Relaxed point defects in LiInZn2Te4 (I-42m)

Each is one defect in a periodic cell, named by the atoms that it adds and removes. Nearby atoms may have rearranged, and its site needn't be the most stable one. Unless it was free, the lattice is the bulk crystal's, which may come from another functional.

One interstitial H atom (HIn6Li6Te24Zn12, charge +1), loosely relaxed in r2SCAN+rVV10:
49
Lattice="3.1065 -9.3194 -6.2449 3.1065 9.3194 -6.2449 9.3194 -3.1065 6.2449" pbc="T T T"
Zn 6.207 -3.111 -9.378
Zn 9.446 -0.118 -9.298
Zn 5.77 3.474 -9.001
Te 4.614 -4.628 -7.899
Te 7.805 -1.612 -7.888
Te 4.561 1.53 -7.86
In 6.345 -6.158 -6.365
Li 3.145 -3.105 -6.269
Li 9.296 -3.124 -6.24
In 6.261 0.011 -6.219
In 12.38 -0.02 -6.228
In 6.197 6.244 -6.205
Te 4.836 -8.057 -4.832
Te 7.802 -4.628 -4.575
Te 14.002 -4.627 -4.591
Te 4.608 -1.585 -4.629
Te 10.788 -1.606 -4.595
Te 7.847 1.615 -4.606
Te 4.605 4.61 -4.613
H 4.19 -6.908 -3.771
Zn 6.189 -3.081 -3.154
Zn 12.362 -3.145 -3.155
Zn 6.25 3.135 -3.155
Zn 9.334 -6.234 -3.118
Zn 3.111 0.019 -3.149
Zn 9.315 0.007 -3.096
Zn 12.374 3.16 -3.11
Zn 9.334 6.191 -3.096
Te 7.714 -1.526 -1.652
Te 4.769 1.49 -1.703
Te 10.896 -10.883 -1.639
Te 7.711 -7.717 -1.638
Te 4.685 -4.683 -1.628
Te 10.907 -4.727 -1.627
Te 1.524 -1.484 -1.645
Te 10.92 1.52 -1.634
Te 7.714 4.715 -1.629
Li 12.291 6.142 -0.079
Li 6.208 -6.217 -0.016
In 9.314 -3.109 0.002
Li 6.237 -0.003 -0.025
Li 12.401 -0.006 0.003
In 9.302 3.101 0.002
Te 10.855 -7.644 1.596
Te 7.694 -4.697 1.629
Te 4.773 -1.534 1.627
Te 10.906 -1.505 1.64
Te 7.71 1.498 1.635
Zn 9.311 -0.001 3.106

One interstitial H atom (HIn6Li6Te24Zn12, charge -1), loosely relaxed in r2SCAN+rVV10:
49
Lattice="3.1065 -9.3194 -6.2449 3.1065 9.3194 -6.2449 9.3194 -3.1065 6.2449" pbc="T T T"
Zn 6.238 -3.135 -9.314
Zn 5.432 3.779 -8.623
Te 4.607 1.361 -7.951
Te 4.662 -4.691 -7.883
Te 7.879 -1.637 -7.894
H 4.594 4.58 -7.557
Li 3.414 3.29 -6.483
Li 9.358 -3.169 -6.282
Li 3.173 -3.146 -6.281
In 6.269 -0.058 -6.26
In 6.205 6.141 -6.306
In 6.198 -6.366 -6.204
Te 7.849 -4.675 -4.663
Te 14.088 -4.689 -4.657
Te 10.852 -1.641 -4.65
Te 4.653 -1.637 -4.616
Te 7.83 1.596 -4.648
Te 4.55 -7.722 -4.497
Te 4.681 4.613 -4.501
Zn 6.163 -9.321 -3.256
Zn 6.257 -3.175 -3.169
Zn 12.402 -3.247 -3.221
Zn 3.126 0.014 -3.177
Zn 9.321 -0.026 -3.185
Zn 9.306 -6.28 -3.144
Zn 6.27 3.079 -3.084
Te 10.986 -10.955 -1.654
Te 7.725 -7.799 -1.683
Te 10.924 -4.788 -1.672
Te 4.759 -4.745 -1.673
Te 1.534 -1.493 -1.695
Te 7.761 -1.549 -1.697
Te 4.754 1.455 -1.653
Te 10.898 1.492 -1.727
Te 7.798 4.684 -1.648
In 9.356 -9.355 -0.038
Li 6.269 -6.244 -0.045
In 9.408 -3.086 -0.033
Li 6.255 -0.066 -0.03
Li 0.13 0.019 0.037
In 9.358 3.044 -0.02
Te 11.044 -1.439 1.52
Te 10.867 -7.657 1.57
Te 7.712 -4.635 1.57
Te 4.699 -1.519 1.599
Te 7.751 1.456 1.621
Zn 9.278 -6.153 3.054
Zn 6.224 -3.059 3.087
Zn 9.391 -0.052 3.073

One interstitial H atom (HIn6Li6Te24Zn12, atomic moments summing to 0.6 μB), loosely relaxed in r2SCAN+rVV10:
49
Lattice="3.1065 -9.3194 -6.2449 3.1065 9.3194 -6.2449 9.3194 -3.1065 6.2449" pbc="T T T"
Zn 6.211 -3.114 -9.344
Zn 9.439 -0.082 -9.31
Zn 6.009 3.289 -9.219
Te 4.63 -4.643 -7.863
Te 7.807 -1.591 -7.875
Te 4.542 1.598 -7.835
In 6.312 -6.245 -6.314
Li 3.117 -3.122 -6.251
Li 9.285 -3.122 -6.227
In 6.214 0.03 -6.246
In 12.397 0.023 -6.205
Te 4.935 -8.236 -4.949
Te 7.78 -4.634 -4.577
Te 14.007 -4.624 -4.571
Te 4.612 -1.593 -4.626
Te 10.806 -1.607 -4.596
Te 7.852 1.608 -4.634
Te 4.618 4.645 -4.606
H 3.91 -6.874 -3.903
Zn 6.269 3.142 -3.181
Zn 9.311 -6.223 -3.109
Zn 6.172 -3.1 -3.114
Zn 12.399 -3.107 -3.109
Zn 3.118 0.014 -3.138
Zn 9.318 0.006 -3.116
Zn 12.369 3.137 -3.123
Zn 9.354 6.194 -3.082
Te 1.504 -1.509 -1.683
Te 7.722 -1.518 -1.653
Te 4.797 1.51 -1.732
Te 10.902 -10.879 -1.607
Te 7.699 -7.701 -1.62
Te 10.909 -4.719 -1.629
Te 4.66 -4.642 -1.591
Te 10.896 1.526 -1.627
Te 7.716 4.72 -1.622
Li 12.317 6.115 -0.086
Li 6.19 -6.173 -0.026
In 9.315 -3.105 0.007
In 3.101 -3.02 0.048
Li 6.227 0.003 -0.026
Li 12.394 0.032 0.026
In 9.293 3.109 0.027
Te 10.847 -7.635 1.638
Te 7.695 -4.692 1.636
Te 4.809 -1.53 1.669
Te 10.904 -1.499 1.651
Te 7.703 1.496 1.658
Zn 9.315 0 3.136
